Relaxed crystal structures

Cs2Rb3AgAu4 (R-3m), relaxed in r2SCAN+rVV10:
{"group": "R-3m", "cell": {"a": 5.814, "c": 35.908}, "sites": [["Ag", "3a", 0, 0, 0], ["Cs", "6c", 0, 0, 0.1005], ["Au", "6c", 0, 0, 0.1987], ["Rb", "6c", 0, 0, 0.2979], ["Au", "6c", 0, 0, 0.3964], ["Rb", "3b", 0, 0, 0.5]]}

CsAgHgTe2 (I-4m2), relaxed in r2SCAN+rVV10:
{"group": "I-4m2", "cell": {"a": 4.606, "c": 15.585}, "sites": [["Cs", "2a", 0, 0, 0], ["Ag", "2c", 0, 0.5, 0.25], ["Hg", "2d", 0, 0.5, 0.75], ["Te", "4e", 0, 0, 0.3638]]}

CsAg3HgTe3 (Cmme), relaxed in r2SCAN+rVV10:
{"group": "Cmme", "cell": {"a": 9.234, "b": 9.165, "c": 11.322}, "sites": [["Cs", "4c", 0, 0, 0], ["Te", "4d", 0, 0, 0.5], ["Hg", "4g", 0, 0.25, 0.3263], ["Ag", "4g", 0, 0.25, 0.6625], ["Ag", "8l", 0.25, 0, 0.3398], ["Te", "8n", 0.2539, 0.25, 0.1892]]}

CsNaAg4Te3 (P4/mmm), relaxed in PBE:
{"group": "P4/mmm", "cell": {"a": 4.721, "c": 11.713}, "sites": [["Cs", "1a", 0, 0, 0], ["Te", "1b", 0, 0, 0.5], ["Na", "1d", 0.5, 0.5, 0.5], ["Ag", "4i", 0, 0.5, 0.3181], ["Te", "2h", 0.5, 0.5, 0.1895]]}

CsNaAg4Te3 (P4/mmm), relaxed in r2SCAN+rVV10:
{"group": "P4/mmm", "cell": {"a": 4.62, "c": 11.551}, "sites": [["Cs", "1a", 0, 0, 0], ["Te", "1b", 0, 0, 0.5], ["Na", "1d", 0.5, 0.5, 0.5], ["Ag", "4i", 0, 0.5, 0.3176], ["Te", "2h", 0.5, 0.5, 0.1847]]}

CsAgHgS2 (I-4m2), relaxed in r2SCAN:
{"group": "I-4m2", "cell": {"a": 4.323, "c": 14.419}, "sites": [["Cs", "2a", 0, 0, 0], ["Ag", "2c", 0, 0.5, 0.25], ["Hg", "2d", 0, 0.5, 0.75], ["S", "4e", 0, 0, 0.3586]]}

CsAgHgSe2 (Cmme), relaxed in r2SCAN:
{"group": "Cmme", "cell": {"a": 14.824, "b": 6.455, "c": 6.212}, "sites": [["Hg", "4a", 0.25, 0, 0], ["Ag", "4b", 0.25, 0, 0.5], ["Cs", "4g", 0, 0.25, 0.2526], ["Se", "8n", 0.1402, 0.25, 0.7549]]}

CsAgHgSe2 (Cmme), relaxed in r2SCAN+rVV10:
{"group": "Cmme", "cell": {"a": 14.585, "b": 6.365, "c": 6.158}, "sites": [["Hg", "4a", 0.25, 0, 0], ["Ag", "4b", 0.25, 0, 0.5], ["Cs", "4g", 0, 0.25, 0.2527], ["Se", "8n", 0.1374, 0.25, 0.7539]]}
